Relaxed point defects in Ti3Ru2Tc (Cmmm)

Each is one defect in a periodic cell, named by the atoms that it adds and removes. Nearby atoms may have rearranged, and its site needn't be the most stable one. Unless it was free, the lattice is the bulk crystal's, which may come from another functional.

One Ti vacancy (Ru24Tc12Ti35), relaxed in r2SCAN:
71
Lattice="-6.5273 6.5214 6.1373 6.5273 -6.5214 6.1373 -13.0545 26.0856 0" pbc="T T T"
Ru -2.167 4.331 1.542
Tc -6.536 13.043 1.536
Ru -10.887 21.765 1.539
Ti 0.035 0 3.044
Ti 2.181 -2.142 3.059
Ti -2.169 6.522 3.077
Ti -4.35 8.696 3.078
Ti -6.529 10.894 3.069
Ti -6.529 15.192 3.069
Ti -8.701 17.405 3.072
Ti -10.892 19.564 3.063
Ti -15.228 28.243 3.08
Tc 2.173 0 4.595
Ru 0.006 2.189 4.589
Ru -2.192 4.351 4.615
Ru -6.528 8.712 4.609
Ru -2.192 8.692 4.615
Ru -4.353 10.847 4.615
Tc -6.533 13.043 4.602
Ru -8.704 15.225 4.598
Ru -10.863 17.382 4.6
Ru -6.528 17.374 4.609
Tc -8.634 19.564 4.64
Ru -10.863 21.747 4.6
Ru -13.048 23.897 4.589
Tc -15.219 26.086 4.601
Tc -4.41 6.522 4.667
Ti 2.177 -2.164 6.139
Ti 2.177 2.165 6.139
Ti 0.002 4.367 6.138
Ti -6.523 10.891 6.136
Ti -8.696 13.043 6.135
Ti -4.353 13.043 6.14
Ti -6.523 15.195 6.136
Ti -8.711 17.388 6.14
Ti -10.871 19.564 6.145
Ti -13.053 21.719 6.138
Ti -8.711 21.741 6.14
Ti -15.232 23.928 6.14
Ti -13.059 26.086 6.13
Ti -15.232 28.244 6.14
Ti -4.351 4.39 6.171
Tc -6.509 6.522 6.155
Ti -2.189 6.522 6.164
Ti -4.351 8.653 6.171
Tc 2.182 0 7.692
Ru 0.006 2.188 7.677
Ru -2.184 4.34 7.674
Ru -6.519 8.672 7.652
Ru -2.184 8.703 7.674
Ru -4.36 10.843 7.677
Tc -6.528 13.043 7.679
Ru -8.694 15.233 7.679
Ru -10.869 17.385 7.677
Ru -6.519 17.414 7.652
Tc -8.675 19.564 7.666
Ru -10.869 21.744 7.677
Ru -13.048 23.898 7.677
Tc -15.231 26.086 7.689
Ti 2.178 -2.174 9.215
Ti 0.002 0 9.197
Ti -2.204 6.522 9.183
Ti -4.347 8.663 9.196
Ti -6.528 10.889 9.215
Ti -6.528 15.197 9.215
Ti -8.701 17.407 9.217
Ti -10.881 19.564 9.216
Ti -15.228 28.245 9.209
Ru -2.177 4.34 10.735
Tc -6.531 13.043 10.748
Ru -10.88 21.76 10.752

One Tc vacancy (Ru24Tc11Ti36), relaxed in r2SCAN:
71
Lattice="-6.5273 6.5214 6.1373 6.5273 -6.5214 6.1373 -13.0545 26.0856 0" pbc="T T T"
Ru -2.179 4.337 1.534
Tc -6.539 13.043 1.534
Ru -10.879 21.762 1.534
Ti 2.176 -2.133 3.047
Ti 0.021 0 3.048
Ti -2.17 6.521 3.074
Ti -4.352 8.686 3.075
Ti -6.528 10.885 3.071
Ti -6.528 15.2 3.071
Ti -8.704 17.406 3.071
Ti -10.879 19.564 3.068
Ti -15.23 28.243 3.071
Tc 2.176 0 4.584
Ru 0.005 2.181 4.594
Ru -2.181 4.34 4.612
Tc -4.352 6.521 4.622
Ru -6.522 8.703 4.612
Ru -2.181 8.703 4.612
Ru -4.352 10.848 4.61
Tc -6.534 13.043 4.599
Ru -8.708 15.224 4.594
Ru -10.879 17.369 4.596
Ru -6.522 17.383 4.612
Tc -8.697 19.564 4.607
Ru -10.879 21.759 4.596
Ru -13.05 23.904 4.594
Tc -15.224 26.086 4.599
Ti 2.176 -2.165 6.131
Ti 2.176 2.165 6.131
Ti -0.001 4.364 6.135
Ti -6.526 10.885 6.135
Ti -8.697 13.043 6.131
Ti -4.352 13.043 6.138
Ti -6.526 15.201 6.135
Ti -8.702 17.407 6.135
Ti -10.879 19.564 6.139
Ti -13.055 21.722 6.135
Ti -8.702 21.722 6.135
Ti -15.232 23.928 6.135
Ti -13.061 26.086 6.131
Ti -15.232 28.243 6.135
Ti -4.352 4.388 6.159
Ti -6.506 6.521 6.158
Ti -2.197 6.521 6.158
Ti -4.352 8.655 6.159
Tc 2.176 0 7.672
Ru 0.003 2.184 7.672
Ru -2.181 4.338 7.672
Ru -6.522 8.705 7.672
Ru -2.181 8.705 7.672
Ru -4.352 10.845 7.672
Tc -6.528 13.043 7.672
Ru -8.706 15.227 7.672
Ru -10.879 17.378 7.672
Ru -6.522 17.381 7.672
Tc -8.691 19.564 7.672
Ru -10.879 21.751 7.672
Ru -13.051 23.901 7.672
Tc -15.23 26.086 7.672
Ti 2.176 -2.165 9.212
Ti -2.197 6.521 9.185
Ti -4.352 8.655 9.184
Ti -6.526 10.885 9.208
Ti -6.526 15.201 9.208
Ti -8.702 17.407 9.209
Ti -10.879 19.564 9.204
Ti -13.061 26.086 9.212
Ti -15.232 28.243 9.208
Ru -2.181 4.34 10.731
Tc -6.534 13.043 10.744
Ru -10.879 21.759 10.747

One Ru vacancy (Ru23Tc12Ti36), relaxed in r2SCAN:
71
Lattice="-6.5273 6.5214 6.1373 6.5273 -6.5214 6.1373 -13.0545 26.0856 0" pbc="T T T"
Ru -2.178 4.333 1.534
Tc -6.527 13.042 1.534
Ru -10.88 21.75 1.534
Ti -2.146 2.16 3.05
Ti 2.172 -2.159 3.072
Ti 0 0.026 3.053
Ti -2.174 6.519 3.071
Ti -4.345 8.682 3.073
Ti -6.527 10.889 3.073
Ti -6.527 15.201 3.067
Ti -8.701 17.402 3.072
Ti -10.88 19.562 3.071
Tc 2.17 0.006 4.595
Ru 0 2.187 4.608
Ru -2.173 4.331 4.596
Tc -4.357 6.528 4.611
Ru -6.527 8.708 4.598
Ru -2.181 8.707 4.608
Ru -4.354 10.852 4.61
Tc -6.527 13.034 4.607
Ru -8.708 15.229 4.598
Ru -10.881 17.374 4.596
Ru -6.527 17.381 4.607
Tc -8.697 19.57 4.611
Ru -10.873 21.75 4.608
Ru -13.055 23.903 4.599
Tc -15.225 26.092 4.595
Ti 2.174 -2.162 6.134
Ti -4.355 4.362 6.134
Ti 0 4.367 6.133
Ti -2.177 6.525 6.134
Ti -8.701 13.041 6.135
Ti -4.353 13.041 6.135
Ti -6.527 15.199 6.139
Ti -8.699 17.405 6.134
Ti -10.877 19.568 6.134
Ti -13.055 21.723 6.139
Ti -15.228 23.923 6.134
Ti -13.055 26.084 6.135
Ti -15.237 28.246 6.133
Ti 4.381 -4.361 6.156
Ti -6.527 6.548 6.153
Ti -4.381 8.682 6.156
Ti -6.527 10.855 6.155
Tc 2.174 0.002 7.672
Ru 0 2.19 7.672
Ru -2.177 4.333 7.672
Tc -4.354 6.524 7.672
Ru -2.184 8.708 7.672
Ru -4.35 10.854 7.672
Tc -6.527 13.028 7.672
Ru -8.702 15.228 7.672
Ru -10.877 17.376 7.672
Ru -6.527 17.386 7.672
Tc -8.7 19.567 7.672
Ru -10.87 21.751 7.672
Ru -13.055 23.9 7.672
Tc -15.229 26.088 7.672
Ti 2.174 -2.162 9.209
Ti -2.177 6.525 9.209
Ti -4.381 8.682 9.187
Ti -6.527 10.855 9.188
Ti -6.527 15.199 9.204
Ti -8.699 17.405 9.209
Ti -10.877 19.568 9.209
Ti -13.055 26.084 9.208
Ti -15.237 28.246 9.21
Ru -2.173 4.331 10.747
Tc -6.527 13.034 10.736
Ru -10.873 21.75 10.735
Ti -4.345 8.682 12.27
